Relaxed crystal structures

K2SeO4 (Pnma), relaxed in r2SCAN:
{"group": "Pnma", "cell": {"a": 7.628, "b": 5.954, "c": 10.422}, "sites": [["K", "4c", 0.0043, 0.25, 0.2055], ["K", "4c", 0.3353, 0.25, 0.9183], ["Se", "4c", 0.2774, 0.25, 0.5795], ["O", "4c", 0.192, 0.25, 0.4336], ["O", "4c", 0.4922, 0.25, 0.5738], ["O", "8d", 0.2068, 0.024, 0.655]]}

Cs2SeO4 (Pnma), relaxed in r2SCAN:
{"group": "Pnma", "cell": {"a": 8.412, "b": 6.436, "c": 11.296}, "sites": [["Cs", "4c", 0.0116, 0.25, 0.2029], ["Cs", "4c", 0.3265, 0.25, 0.9093], ["Se", "4c", 0.2649, 0.25, 0.5807], ["O", "4c", 0.2011, 0.25, 0.4421], ["O", "4c", 0.4605, 0.25, 0.5858], ["O", "8d", 0.1953, 0.0405, 0.6476]]}
